Relaxed point defects in AuCuZnSnS4 (I-4)

Each is one defect in a periodic cell, named by the atoms that it adds and removes. Nearby atoms may have rearranged, and its site needn't be the most stable one. Unless it was free, the lattice is the bulk crystal's, which may come from another functional.

S in place of one Au atom (Au5Cu6S25Sn6Zn6, charge -1), loosely relaxed in r2SCAN+rVV10:
48
Lattice="2.7542 -8.2627 -5.4947 2.7542 8.2627 -5.4947 8.2627 -2.7542 5.4947" pbc="T T T"
Cu 5.33 2.721 -8.347
Cu 5.204 -2.856 -8.081
S 9.711 -1.13 -7.1
S 6.634 1.355 -7.01
S 4.118 -1.262 -6.871
S 4.208 4.142 -6.948
S 6.774 -4.06 -6.833
Au 8.785 -2.809 -5.772
Au 2.958 -2.997 -5.547
Zn 5.506 0.014 -5.488
Zn 10.885 0.045 -5.474
Zn 5.503 5.37 -5.455
Zn 5.657 -5.435 -5.403
S 12.321 -1.286 -4.253
S 6.886 -1.298 -4.17
S 7.03 -6.716 -4.103
S 4.117 1.286 -4.095
S 6.971 4.124 -4.133
S 4.176 -4.305 -3.989
S 9.6 -4.238 -4.047
S 9.585 1.303 -4.016
S 4.145 6.261 -3.803
Sn 5.298 -8.164 -3.105
Sn 10.958 -2.618 -2.797
Cu 2.693 0.047 -2.815
Cu 8.138 0.009 -2.782
Cu 8.196 -5.418 -2.691
Sn 5.491 -2.665 -2.731
Sn 5.472 2.803 -2.74
Sn 10.934 2.859 -2.673
Cu 8.152 5.442 -2.679
S 6.965 -4.045 -1.36
S 3.889 -1.404 -1.394
S 9.411 -1.345 -1.39
S 6.949 1.413 -1.386
S 1.605 1.522 -1.396
S 9.419 -6.801 -1.338
S 9.513 4.219 -1.273
Au 5.576 -5.764 -0.242
Au 5.563 -0.184 -0.089
Au 10.978 0.052 -0.035
Zn 8.232 2.794 -0.009
Zn 8.253 -2.736 0.077
S 1.278 -0.095 0.157
S 9.634 -4.049 1.393
S 9.506 1.442 1.427
S 6.833 -1.544 1.485
Sn 8.129 0.017 2.844

S in place of one Sn atom (Au6Cu6S25Sn5Zn6, charge +1, atomic moments summing to 0.8 μB), loosely relaxed in r2SCAN+rVV10:
48
Lattice="2.7542 -8.2627 -5.4947 2.7542 8.2627 -5.4947 8.2627 -2.7542 5.4947" pbc="T T T"
Cu 5.359 -2.638 -8.389
Cu 5.5 2.745 -8.194
S 6.49 -3.964 -7.016
S 9.692 -1.373 -6.875
S 4.258 -1.317 -6.896
S 6.861 1.427 -6.866
S 4.204 4.094 -6.845
Au 2.754 -8.172 -5.486
Zn 5.458 -5.362 -5.54
Au 8.023 -3.301 -5.47
Au 2.75 -2.691 -5.472
Zn 5.699 -0.062 -5.531
Zn 5.489 5.453 -5.456
Au 3.102 2.402 -5.304
S 6.857 -6.692 -4.163
S 9.622 1.339 -4.19
S 9.7 -4.255 -4.091
S 7.008 -1.354 -4.094
S 12.386 -1.179 -4.106
S 4.132 6.826 -4.14
S 4.081 -4.241 -4.042
S 4.37 1.081 -3.875
S 6.78 4.314 -3.928
Sn 5.541 -8.231 -2.772
Cu 8.307 -5.555 -2.799
Cu 8.374 -0.014 -2.847
Sn 5.507 -2.762 -2.737
Sn 11.035 -2.667 -2.736
Cu 2.73 -0.013 -2.694
Sn 10.996 2.718 -2.743
Cu 8.223 5.534 -2.738
S 5.584 2.349 -2.629
S 6.93 1.222 -1.565
S 7.092 -4.14 -1.458
S 9.548 -6.879 -1.418
S 3.999 -1.409 -1.382
S 1.505 1.425 -1.425
S 9.51 4.128 -1.419
S 9.579 -1.296 -1.324
Zn 8.22 -8.249 -0.058
Zn 8.236 2.751 -0.084
Au 5.366 -4.956 0.012
Zn 8.279 -2.75 -0.006
Au 5.479 -0.044 0.093
S 9.628 1.443 1.249
S 9.618 -3.994 1.442
S 6.891 -1.515 1.399
Sn 8.276 0.029 2.711

Cu in place of one S atom (Au6Cu7S23Sn6Zn6, charge +1), loosely relaxed in r2SCAN+rVV10:
48
Lattice="2.7542 -8.2627 -5.4947 2.7542 8.2627 -5.4947 8.2627 -2.7542 5.4947" pbc="T T T"
Au 5.549 -0.141 -10.419
Cu 5.58 -2.639 -8.241
Sn 8.13 0.271 -8.065
Cu 5.636 0.442 -7.78
S 9.821 -1.251 -6.993
S 6.702 -4.156 -6.898
S 4.282 -1.221 -6.932
S 4.271 4.099 -6.895
Au 8.524 -2.899 -5.92
Zn 5.634 -5.692 -5.521
Zn 5.326 -0.053 -5.222
Au 2.638 -3.152 -5.137
S 6.953 -6.951 -4.157
S 6.922 -1.287 -4.207
S 4.331 -4.387 -4.051
S 9.568 -4.271 -4.144
S 12.288 -1.248 -4.067
S 9.644 1.227 -4.066
S 4.037 1.414 -4.12
S 6.903 4.237 -4.089
S 4.408 6.66 -4.034
Cu 2.601 -5.295 -2.991
Cu 8.227 -5.614 -2.883
Sn 5.587 -2.716 -2.756
Cu 8.152 0.024 -2.813
Cu 2.708 0.113 -2.786
Sn 10.831 -2.762 -2.74
Sn 5.497 2.772 -2.721
Sn 11.011 2.768 -2.707
Cu 8.28 5.494 -2.708
S 7.104 -4.156 -1.491
S 3.971 -1.377 -1.529
S 9.545 -6.832 -1.44
S 9.395 -1.364 -1.396
S 6.994 1.398 -1.391
S 1.415 1.318 -1.324
S 9.591 4.188 -1.343
Au 5.675 -0.347 -0.167
Au 10.685 0.263 -0.196
Zn 8.246 -8.181 -0.071
Zn 2.853 -2.797 -0.077
Zn 8.259 -2.806 0.047
Zn 8.279 2.78 -0.019
Au 5.814 -5.207 0.181
S 9.675 -4.041 1.404
S 6.942 -1.547 1.458
S 9.634 1.611 1.485
Sn 8.315 0.001 2.779

Cu in place of one S atom (Au6Cu7S23Sn6Zn6, charge -1), loosely relaxed in r2SCAN+rVV10:
48
Lattice="2.7542 -8.2627 -5.4947 2.7542 8.2627 -5.4947 8.2627 -2.7542 5.4947" pbc="T T T"
Au 5.331 -0.141 -10.36
Cu 5.609 -2.809 -8.273
Sn 7.784 0.298 -8.061
Cu 5.227 0.591 -7.775
S 9.748 -1.04 -7.106
S 4.493 -1.38 -6.881
S 4.248 4.144 -6.927
S 6.761 -4.126 -6.837
Au 9.288 -2.821 -5.729
Au 2.998 2.288 -5.708
Zn 5.55 -5.613 -5.574
Au 2.677 -2.812 -5.24
Zn 5.477 -0.28 -5.2
S 9.495 -4.663 -4.371
S 7.12 -1.463 -4.216
S 9.655 1.376 -4.213
S 6.705 -6.91 -4.076
S 4.261 -4.272 -4.127
S 4.279 6.67 -4.106
S 12.177 -1.198 -4.015
S 4.229 1.205 -4.019
S 6.764 4.273 -4.042
Cu 2.542 -5.198 -3.111
Cu 8.301 0.021 -3.032
Cu 8.176 -5.698 -2.851
Sn 5.612 -2.729 -2.784
Cu 2.739 0.045 -2.68
Sn 5.501 2.746 -2.573
Cu 8.153 5.438 -2.605
Sn 10.561 -2.966 -2.55
S 9.633 -6.808 -1.463
S 7.181 -4.124 -1.508
S 4.115 -1.357 -1.451
S 7.076 1.25 -1.528
S 9.224 -1.038 -1.253
S 1.391 1.311 -1.338
S 9.549 4.111 -1.339
Zn 8.298 -8.146 -0.101
Zn 2.815 -2.72 -0.129
Zn 8.194 -2.596 0.038
Zn 8.364 2.53 -0.037
Au 5.661 -4.876 0.087
Au 5.669 0.155 0.119
S 9.619 -3.897 1.398
S 9.77 1.414 1.4
S 6.801 -1.535 1.548
Sn 8.26 -5.454 2.734
Sn 8.337 -0.012 2.715

Cu in place of one S atom (Au6Cu7S23Sn6Zn6, charge -3), relaxed in r2SCAN+rVV10:
48
Lattice="2.7542 -8.2627 -5.4947 2.7542 8.2627 -5.4947 8.2627 -2.7542 5.4947" pbc="T T T"
Cu 4.738 0.265 -8.555
Cu 5.471 -2.609 -8.193
S 9.647 -1.035 -7.021
S 6.863 -3.997 -6.887
S 4.404 -1.087 -6.891
S 4.876 3.775 -6.792
Au 7.532 1.914 -6.016
Zn 5.696 -5.47 -5.555
Au 8.83 -2.744 -5.636
Zn 5.587 0.122 -5.38
Au 2.799 7.262 -5.377
Au 2.575 -2.911 -5.043
S 9.328 1.352 -4.364
S 6.932 -6.796 -4.134
S 4.361 -4.215 -4.092
S 9.462 -4.374 -3.981
S 6.943 -1.231 -4.04
S 4.192 1.357 -4.006
S 7.157 4.089 -4
S 4.488 6.609 -3.966
Sn 10.394 -2.061 -3.273
Sn 5.176 -7.802 -2.744
Sn 5.621 -2.69 -2.681
Cu 2.776 0.098 -2.728
Cu 8.308 0.119 -2.739
Sn 5.571 2.823 -2.671
Cu 3.314 -5.84 -2.634
Cu 8.051 -5.497 -2.616
Sn 10.938 2.492 -2.562
Cu 8.083 5.667 -2.648
S 9.567 -6.723 -1.399
S 4.002 -1.386 -1.401
S 1.576 1.436 -1.348
S 7.006 1.422 -1.315
S 9.307 4.209 -1.348
S 6.83 -4.175 -1.188
S 9.187 -1.263 -1.096
Au 11.2 -0.137 -0.748
Zn 8.271 -8.125 0.014
Au 5.668 -0.22 -0.04
Zn 3.058 -2.923 0.098
Zn 8.158 -2.839 0.218
Zn 8.231 2.799 0.165
S 10.199 -9.15 0.953
S 9.716 1.522 1.436
S 9.592 -3.97 1.572
S 6.886 -1.464 1.639
Sn 8.363 0.094 2.85

Cu in place of one S atom (Au6Cu7S23Sn6Zn6, charge -4, atomic moments summing to 0.7 μB), relaxed in r2SCAN+rVV10:
48
Lattice="2.7542 -8.2627 -5.4947 2.7542 8.2627 -5.4947 8.2627 -2.7542 5.4947" pbc="T T T"
Cu 4.738 0.25 -8.543
Cu 5.457 -2.604 -8.22
S 9.595 -1.003 -7.014
S 6.862 -4.006 -6.915
S 4.425 -1.097 -6.874
S 4.843 3.788 -6.906
Au 7.564 1.86 -5.986
Zn 5.757 -5.497 -5.56
Au 8.764 -2.734 -5.631
Zn 5.646 0.226 -5.463
Au 2.77 7.197 -5.357
Au 2.626 -2.927 -5.028
S 9.469 1.388 -4.281
S 6.981 -6.804 -4.129
S 4.415 -4.231 -4.098
S 6.936 -1.181 -4.026
S 4.181 1.353 -4.01
S 7.173 4.091 -4.01
S 4.503 6.494 -4.028
S 9.432 -4.332 -3.94
Sn 10.388 -1.989 -3.328
Sn 5.112 -7.811 -2.817
Cu 3.358 -5.845 -2.658
Sn 5.66 -2.681 -2.686
Cu 2.769 0.082 -2.743
Cu 8.318 0.155 -2.735
Sn 5.577 2.819 -2.706
Cu 8.013 5.721 -2.664
Cu 8.052 -5.5 -2.581
Sn 10.916 2.584 -2.391
S 9.578 -6.735 -1.385
S 4.008 -1.415 -1.413
S 1.591 1.43 -1.343
S 6.99 1.43 -1.312
S 6.813 -4.195 -1.166
S 9.176 4.344 -1.242
S 9.187 -1.27 -1.092
Au 11.217 -0.165 -0.768
Zn 8.284 -8.134 0.027
Zn 3.049 -3.009 0.035
Au 5.669 -0.261 -0.039
Zn 8.175 -2.866 0.211
Zn 8.161 2.832 0.188
S 10.207 -9.175 0.96
S 9.665 1.531 1.431
S 9.603 -3.999 1.568
S 6.894 -1.492 1.645
Sn 8.361 0.075 2.858

Cu in place of one Zn atom (Au6Cu7S24Sn6Zn5, charge -1), loosely relaxed in r2SCAN+rVV10:
48
Lattice="2.7542 -8.2627 -5.4947 2.7542 8.2627 -5.4947 8.2627 -2.7542 5.4947" pbc="T T T"
Cu 5.453 -2.745 -8.247
Sn 8.238 0.049 -8.211
S 6.748 -4.108 -6.877
S 9.746 -1.374 -6.898
S 4.324 -1.308 -6.868
S 6.662 1.325 -6.885
S 4.249 4.149 -6.896
Zn 5.51 -5.484 -5.474
Cu 5.505 0.013 -5.46
Zn 10.984 -0.036 -5.451
Au 2.878 2.669 -5.458
Zn 5.519 5.488 -5.467
Au 2.803 8.201 -5.504
Au 8.208 -2.697 -5.4
S 6.895 -6.775 -4.112
S 9.65 -4.257 -4.086
S 4.127 -4.231 -4.085
S 12.388 -1.272 -4.081
S 6.84 -1.189 -4.069
S 4.174 1.192 -4.057
S 9.627 1.269 -4.079
S 6.903 4.2 -4.114
S 4.158 6.743 -4.06
Cu 2.76 -5.503 -2.768
Cu 8.24 -5.502 -2.777
Cu 2.729 0.02 -2.759
Cu 8.253 -0.004 -2.75
Cu 8.217 5.501 -2.777
Sn 11.026 -2.772 -2.702
Sn 5.529 -2.731 -2.746
Sn 5.469 2.759 -2.749
S 9.446 -6.926 -1.4
S 7.051 -4.095 -1.391
S 3.971 -1.405 -1.4
S 9.514 -1.365 -1.386
S 1.5 1.404 -1.392
S 7.018 1.42 -1.405
S 9.497 4.139 -1.41
Au 5.538 -5.61 -0.217
Au 11.059 -5.538 -0.222
Au 5.548 -0.052 -0.088
Zn 8.301 -2.74 0.034
Zn 8.265 2.768 0.009
S 9.672 -4.039 1.394
S 6.893 -1.507 1.424
S 9.639 1.492 1.396
Sn 8.263 -5.495 2.748
Sn 8.257 0.016 2.759

Cu in place of one Sn atom (Au6Cu7S24Sn5Zn6, charge -3), loosely relaxed in r2SCAN+rVV10:
48
Lattice="2.7542 -8.2627 -5.4947 2.7542 8.2627 -5.4947 8.2627 -2.7542 5.4947" pbc="T T T"
Cu 5.486 -2.853 -8.268
Sn 8.205 0.036 -8.175
Cu 5.45 2.727 -8.075
S 6.654 -4.257 -6.906
S 4.282 -1.392 -6.92
S 9.907 -1.224 -6.879
S 6.818 1.401 -6.757
S 4.133 4.13 -6.79
Au 8.236 -2.705 -6.266
Au 2.834 -2.717 -5.436
Zn 5.488 0.017 -5.419
Zn 5.482 5.479 -5.429
Zn 5.55 -5.432 -5.343
S 9.619 1.37 -4.157
S 6.882 -6.887 -4.122
S 9.633 -4.236 -4.142
S 6.914 -1.343 -4.137
S 12.435 -1.289 -4.039
S 4.069 6.798 -4.044
S 4.1 -4.262 -3.931
S 4.318 1.266 -3.919
S 6.622 4.248 -3.903
Cu 8.324 -5.634 -2.881
Cu 8.1 0.199 -2.908
Cu 2.8 0.052 -2.756
Cu 8.159 5.443 -2.762
Sn 11.004 -2.793 -2.745
Sn 5.492 -2.664 -2.684
Sn 10.997 2.736 -2.7
Cu 5.411 2.792 -2.633
S 9.349 -1.354 -1.599
S 7.138 -4.14 -1.527
S 6.919 1.511 -1.503
S 9.57 -6.882 -1.381
S 9.429 4.079 -1.39
S 3.961 -1.335 -1.318
S 1.556 1.453 -1.347
Au 5.993 -0.234 -0.219
Au 5.491 -4.516 0.047
Zn 8.295 -2.748 0.004
Au 10.966 -1.021 0.021
Zn 8.18 2.615 0.005
Zn 8.342 -8.183 0.151
S 9.678 1.434 1.325
S 9.634 -3.996 1.47
S 6.93 -1.589 1.53
Sn 8.334 0.027 2.744
Au 8.384 -2.904 5.207

Cu in place of one Sn atom (Au6Cu7S24Sn5Zn6, charge -2, atomic moments summing to 0.9 μB), loosely relaxed in r2SCAN+rVV10:
48
Lattice="2.7542 -8.2627 -5.4947 2.7542 8.2627 -5.4947 8.2627 -2.7542 5.4947" pbc="T T T"
Cu 5.482 -2.862 -8.242
Sn 8.231 0.035 -8.184
Cu 5.455 2.724 -8.09
S 6.662 -4.286 -6.898
S 4.296 -1.373 -6.916
S 9.895 -1.259 -6.893
S 6.828 1.403 -6.774
S 4.132 4.105 -6.792
Au 8.205 -2.708 -6.191
Zn 5.5 -5.461 -5.365
Au 2.836 -2.708 -5.435
Zn 5.504 0.039 -5.427
Zn 5.504 5.418 -5.446
S 9.612 -4.209 -4.151
S 9.618 1.372 -4.18
S 6.884 -6.868 -4.135
S 6.929 -1.317 -4.133
S 12.443 -1.285 -4.057
S 4.126 6.734 -4.02
S 4.09 -4.255 -3.949
S 4.308 1.27 -3.917
S 6.653 4.223 -3.845
Cu 8.316 -5.611 -2.87
Cu 8.149 0.189 -2.858
Sn 11.012 -2.789 -2.769
Cu 2.784 0.056 -2.754
Cu 8.241 5.45 -2.798
Sn 5.507 -2.678 -2.725
Sn 11.001 2.728 -2.71
Cu 5.425 2.77 -2.633
S 9.352 -1.356 -1.582
S 7.103 -4.146 -1.504
S 6.946 1.532 -1.493
S 9.557 -6.872 -1.386
S 1.497 1.431 -1.366
S 9.48 4.124 -1.394
S 3.941 -1.373 -1.344
Au 5.851 -0.168 -0.256
Au 0.157 -0.172 -0.108
Zn 8.281 -2.752 -0.006
Zn 8.205 2.696 0.001
Zn 8.328 -8.198 0.113
Au 5.479 -4.618 0.09
Au 10.945 -0.978 0.052
S 9.686 1.436 1.305
S 6.911 -1.514 1.446
S 9.625 -3.999 1.456
Sn 8.316 0.052 2.733

Zn in place of one S atom (Au6Cu6S23Sn6Zn7, charge +2), loosely relaxed in r2SCAN+rVV10:
48
Lattice="2.7542 -8.2627 -5.4947 2.7542 8.2627 -5.4947 8.2627 -2.7542 5.4947" pbc="T T T"
Au 5.673 0.027 -10.771
Cu 5.57 -2.706 -8.143
S 9.798 -1.409 -6.976
S 6.804 -4.143 -6.844
S 4.24 -1.42 -6.824
S 4.161 4.084 -6.842
Zn 6.645 1.828 -6.737
Zn 5.638 -5.641 -5.54
Au 8.305 -2.618 -5.48
Au 2.671 -3.07 -5.254
Zn 5.29 -0.068 -5.336
S 7 -6.926 -4.184
S 9.646 1.247 -4.19
S 4.024 1.385 -4.155
S 4.282 -4.399 -4.063
S 9.632 -4.244 -4.133
S 12.402 -1.263 -4.099
S 6.853 -1.221 -4.115
S 6.783 4.26 -4.093
S 4.213 6.721 -4.017
Cu 2.531 -5.205 -2.959
Cu 8.287 -5.618 -2.874
Sn 11.058 -2.828 -2.764
Cu 2.795 0.034 -2.788
Cu 8.277 0.033 -2.843
Sn 10.993 2.753 -2.768
Cu 8.262 5.421 -2.774
Sn 5.486 -8.166 -2.679
Sn 5.556 -2.772 -2.735
Sn 5.47 2.709 -2.696
S 7.104 -4.215 -1.482
S 9.456 -1.476 -1.524
S 9.537 -6.924 -1.444
S 3.999 -1.4 -1.45
S 1.518 1.336 -1.424
S 7.088 1.39 -1.438
S 9.582 4.17 -1.382
Au 5.724 -0.162 -0.163
Zn 8.277 -8.313 -0.088
Zn 2.707 -2.73 -0.073
Au 10.433 0.072 -0.077
Zn 8.305 -2.813 -0.013
Zn 8.29 2.808 -0.021
Au 5.625 -5.161 0.147
S 9.685 -4.054 1.39
S 6.921 -1.579 1.401
S 9.643 1.624 1.502
Sn 8.302 -0.031 2.716

Zn in place of one S atom (Au6Cu6S23Sn6Zn7, charge +1, atomic moments summing to 0.7 μB), loosely relaxed in r2SCAN+rVV10:
48
Lattice="2.7542 -8.2627 -5.4947 2.7542 8.2627 -5.4947 8.2627 -2.7542 5.4947" pbc="T T T"
Au 5.698 0.017 -10.781
Cu 5.546 -2.69 -8.139
S 9.794 -1.391 -6.983
S 6.793 -4.131 -6.854
S 4.231 -1.406 -6.791
S 4.146 4.092 -6.843
Zn 6.627 1.794 -6.691
Zn 5.673 -5.64 -5.531
Au 8.276 -2.618 -5.506
Zn 5.424 5.525 -5.531
Zn 5.327 0.068 -5.405
Au 2.715 -3.124 -5.244
S 7.071 -6.93 -4.254
S 9.648 1.247 -4.192
S 9.641 -4.222 -4.14
S 12.41 -1.262 -4.093
S 6.828 -1.192 -4.138
S 3.978 1.353 -4.079
S 6.774 4.263 -4.073
S 4.317 -4.42 -4.026
S 4.214 6.724 -3.995
Cu 2.535 -5.193 -2.954
Cu 8.307 -5.621 -2.89
Cu 8.274 0.021 -2.857
Sn 11.08 -2.826 -2.757
Cu 2.721 -0.006 -2.768
Sn 10.979 2.746 -2.76
Cu 8.26 5.444 -2.767
Sn 5.505 -8.09 -2.699
Sn 5.562 -2.738 -2.731
Sn 5.459 2.698 -2.701
S 7.101 -4.221 -1.5
S 9.465 -1.474 -1.524
S 9.529 -6.921 -1.436
S 3.952 -1.426 -1.449
S 1.502 1.362 -1.402
S 7.092 1.392 -1.442
S 9.579 4.172 -1.388
Au 5.742 -0.265 -0.232
Zn 8.269 -8.331 -0.083
Au 10.45 0.057 -0.054
Zn 8.316 -2.834 -0.032
Zn 8.285 2.814 -0.027
Au 5.639 -5.136 0.161
S 9.68 -4.089 1.375
S 6.95 -1.598 1.395
S 9.635 1.629 1.503
Sn 8.295 -0.026 2.716

Zn in place of one Cu atom (Au6Cu5S24Sn6Zn7, charge +1), loosely relaxed in r2SCAN+rVV10:
48
Lattice="2.7542 -8.2627 -5.4947 2.7542 8.2627 -5.4947 8.2627 -2.7542 5.4947" pbc="T T T"
Cu 5.492 -2.767 -8.258
Zn 5.494 2.757 -8.237
S 6.732 -4.139 -6.893
S 4.274 -1.382 -6.889
S 9.769 -1.355 -6.889
S 6.769 1.341 -6.864
S 4.221 4.173 -6.872
Au 8.286 -2.799 -5.554
Zn 5.518 -5.517 -5.486
Zn 5.484 -0.029 -5.45
S 6.903 -6.759 -4.102
S 9.652 -4.25 -4.09
S 4.144 -4.214 -4.101
S 6.891 -1.282 -4.097
S 12.383 -1.306 -4.107
S 4.143 1.249 -4.07
S 9.633 1.239 -4.084
S 6.891 4.245 -4.083
S 4.136 6.743 -4.069
Sn 5.538 -8.268 -2.777
Cu 8.265 -5.505 -2.78
Cu 2.739 0.021 -2.757
Cu 8.224 0.005 -2.776
Cu 8.241 5.517 -2.757
Sn 10.992 -2.78 -2.696
Sn 5.522 -2.723 -2.7
Sn 5.508 2.763 -2.722
S 9.496 -6.901 -1.413
S 7.038 -4.12 -1.411
S 3.971 -1.374 -1.401
S 9.48 -1.373 -1.417
S 1.508 1.405 -1.401
S 7.025 1.395 -1.397
S 9.489 4.136 -1.4
Au 10.941 -5.476 -0.055
Au 0.078 -0.068 -0.072
Au 5.54 -0.04 -0.056
Zn 8.259 -8.242 0.005
Au 5.557 -5.488 -0.024
Zn 2.786 -2.744 0.034
Zn 8.261 -2.739 0.011
Au 11.009 -0.084 -0.012
Zn 8.27 2.756 0.014
S 9.641 -3.987 1.416
S 6.884 -1.511 1.416
S 9.65 1.497 1.393
Sn 8.223 -5.474 2.721
Sn 8.263 0.007 2.738

Zn in place of one Au atom (Au5Cu6S24Sn6Zn7, charge +1), loosely relaxed in r2SCAN+rVV10:
48
Lattice="2.7542 -8.2627 -5.4947 2.7542 8.2627 -5.4947 8.2627 -2.7542 5.4947" pbc="T T T"
Zn 5.504 0 -10.98
Cu 5.497 -2.726 -8.305
Cu 5.485 2.712 -8.293
S 6.697 -4.15 -6.925
S 4.277 -1.37 -6.9
S 9.74 -1.366 -6.909
S 6.707 1.371 -6.879
S 4.286 4.12 -6.907
Au 8.232 -2.796 -5.555
Zn 5.503 -5.506 -5.47
Zn 10.987 0.016 -5.502
Au 2.824 2.688 -5.531
Zn 5.52 5.499 -5.484
Zn 5.481 -0.004 -5.442
S 12.429 -1.347 -4.174
S 4.08 6.849 -4.16
S 6.9 -6.78 -4.116
S 4.131 -4.26 -4.075
S 9.637 -4.263 -4.109
S 6.891 -1.261 -4.09
S 9.657 1.277 -4.063
S 6.891 4.27 -4.057
S 4.113 1.231 -4.02
Cu 8.231 -5.493 -2.788
Cu 8.254 0.001 -2.776
Sn 5.503 -8.21 -2.727
Sn 10.992 -2.791 -2.723
Sn 5.507 -2.745 -2.735
Cu 2.687 0.005 -2.704
Sn 5.509 2.762 -2.726
Cu 8.293 5.498 -2.721
S 9.47 -6.88 -1.411
S 7.021 -4.115 -1.401
S 3.984 -1.384 -1.391
S 9.513 -1.377 -1.417
S 7.068 1.423 -1.409
S 1.404 1.343 -1.314
S 9.602 4.173 -1.312
Au 11.043 -5.557 -0.055
Au 5.505 -5.531 -0.058
Au 5.571 -0.017 -0.107
Zn 8.267 -2.744 0.005
Zn 8.298 2.747 0.043
S 9.665 -4.002 1.385
S 6.875 -1.511 1.405
S 9.659 1.443 1.415
Sn 8.319 -5.497 2.745
Sn 8.215 0.006 2.749

Zn in place of one Sn atom (Au6Cu6S24Sn5Zn7, charge -2), loosely relaxed in r2SCAN+rVV10:
48
Lattice="2.7542 -8.2627 -5.4947 2.7542 8.2627 -5.4947 8.2627 -2.7542 5.4947" pbc="T T T"
Cu 5.508 -2.824 -8.226
Cu 5.43 2.787 -8.143
S 6.695 -4.256 -6.883
S 4.31 -1.369 -6.88
S 9.933 -1.226 -6.857
S 6.773 1.349 -6.857
S 4.113 4.074 -6.765
Au 8.278 -2.7 -6.208
Au 2.816 -2.68 -5.447
Zn 5.542 -0.01 -5.386
Au 2.73 1.819 -5.432
Zn 5.521 -5.459 -5.334
Zn 5.427 5.35 -5.324
S 6.914 -6.819 -4.093
S 9.633 -4.203 -4.089
S 6.962 -1.359 -4.12
S 9.653 1.364 -4.125
S 4.104 -4.245 -3.968
S 12.455 -1.306 -4.044
S 4.085 6.781 -4.039
S 4.368 1.262 -3.896
S 6.826 4.292 -3.908
Cu 8.18 0.134 -2.87
Cu 8.286 -5.542 -2.79
Cu 2.773 0.076 -2.76
Sn 5.531 -8.256 -2.723
Sn 11.028 -2.776 -2.713
Sn 5.527 -2.702 -2.684
Sn 11.014 2.748 -2.673
Zn 5.548 2.86 -2.631
S 9.365 -1.382 -1.524
S 9.566 -6.867 -1.37
S 7.038 -4.147 -1.397
S 3.805 -1.517 -1.372
S 1.559 1.475 -1.359
S 7.049 1.531 -1.436
S 9.439 4.105 -1.38
Au 5.467 -0.01 -0.78
Au 0.181 -0.165 -0.324
Au 5.17 -5.156 -0.149
Zn 8.219 -2.742 0.059
Zn 8.246 2.703 0.122
Zn 8.382 -8.18 0.173
S 6.893 -1.411 1.407
S 9.71 1.437 1.375
S 9.614 -3.981 1.463
Cu 5.55 -2.687 2.72
Sn 8.304 0.034 2.737

Zn in place of one Sn atom (Au6Cu6S24Sn5Zn7, charge -1, atomic moments summing to 0.9 μB), loosely relaxed in r2SCAN+rVV10:
48
Lattice="2.7542 -8.2627 -5.4947 2.7542 8.2627 -5.4947 8.2627 -2.7542 5.4947" pbc="T T T"
Cu 5.528 -2.808 -8.234
Sn 8.256 -0.001 -8.237
Cu 5.497 2.751 -8.232
S 6.788 -4.212 -6.967
S 4.293 -1.373 -6.908
S 9.746 -1.376 -6.871
S 6.786 1.385 -6.88
S 4.225 4.14 -6.903
Zn 5.569 -5.476 -5.541
Au 8.125 -2.825 -5.506
Au 2.773 -2.712 -5.452
Zn 5.48 0.059 -5.466
Zn 5.568 5.444 -5.478
Au 2.8 8.216 -5.488
Au 2.829 2.649 -5.403
S 6.894 -6.817 -4.124
S 4.15 -4.283 -4.092
S 9.644 -4.256 -4.108
S 12.391 -1.261 -4.091
S 6.891 -1.238 -4.08
S 9.632 1.265 -4.124
S 4.145 6.728 -4.092
S 4.207 1.263 -4.021
S 6.781 4.23 -3.989
Cu 8.26 -5.541 -2.79
Cu 2.801 0.029 -2.753
Zn 5.48 2.746 -2.759
Sn 11.013 -2.769 -2.739
Sn 5.502 -2.749 -2.748
Cu 8.234 0.061 -2.737
Cu 8.201 5.478 -2.747
S 6.962 1.456 -1.485
S 9.536 -6.896 -1.409
S 7.024 -4.147 -1.436
S 3.998 -1.391 -1.39
S 9.499 -1.368 -1.416
S 1.498 1.383 -1.406
S 9.502 4.129 -1.4
Au 5.687 -0.01 -0.069
Zn 8.207 2.704 -0.063
Zn 8.265 -8.257 -0.011
Zn 8.254 -2.755 -0.024
Au 5.432 -5.339 0.094
S 9.638 -3.977 1.416
S 6.874 -1.549 1.431
S 9.64 1.51 1.375
Sn 8.248 -5.499 2.734
Sn 8.277 -0.008 2.719

Au in place of one S atom (Au7Cu6S23Sn6Zn6, charge +1), loosely relaxed in r2SCAN+rVV10:
48
Lattice="2.7542 -8.2627 -5.4947 2.7542 8.2627 -5.4947 8.2627 -2.7542 5.4947" pbc="T T T"
Au 5.614 0.021 -10.818
Sn 8.24 0.055 -8.173
Cu 5.568 -2.698 -8.145
S 6.784 -4.192 -6.871
S 9.773 -1.411 -6.928
S 4.218 -1.444 -6.815
Au 6.715 1.704 -6.793
S 4.165 4.086 -6.828
Zn 5.629 -5.64 -5.5
Au 8.176 -2.681 -5.504
Zn 5.379 -0.037 -5.442
Au 2.632 -3.124 -5.23
S 6.984 -6.941 -4.164
S 4.059 1.344 -4.179
S 9.635 1.306 -4.185
S 9.645 -4.233 -4.147
S 6.865 -1.201 -4.101
S 12.38 -1.243 -4.116
S 4.295 -4.372 -4.048
S 6.774 4.286 -4.035
S 4.186 6.734 -4.032
Cu 2.505 -5.182 -2.981
Cu 8.308 -5.624 -2.893
Cu 8.3 0.054 -2.851
Sn 11.085 -2.831 -2.771
Cu 2.789 0.043 -2.801
Sn 11.006 2.746 -2.754
Sn 5.57 -2.749 -2.724
Sn 5.481 2.669 -2.718
Cu 8.273 5.464 -2.739
S 7.158 -4.184 -1.505
S 9.479 -1.474 -1.532
S 3.964 -1.411 -1.456
S 9.517 -6.932 -1.442
S 1.526 1.343 -1.412
S 7.088 1.376 -1.418
S 9.577 4.163 -1.39
Au 5.713 -0.245 -0.216
Zn 8.228 -8.284 -0.057
Zn 8.33 -2.802 -0.002
Zn 2.708 -2.746 -0.045
Au 10.413 0.056 -0.049
Zn 8.291 2.806 -0.022
Au 5.685 -4.949 0.174
S 9.693 -4.055 1.402
S 6.943 -1.572 1.411
S 9.64 1.623 1.513
Sn 8.306 -0.03 2.737
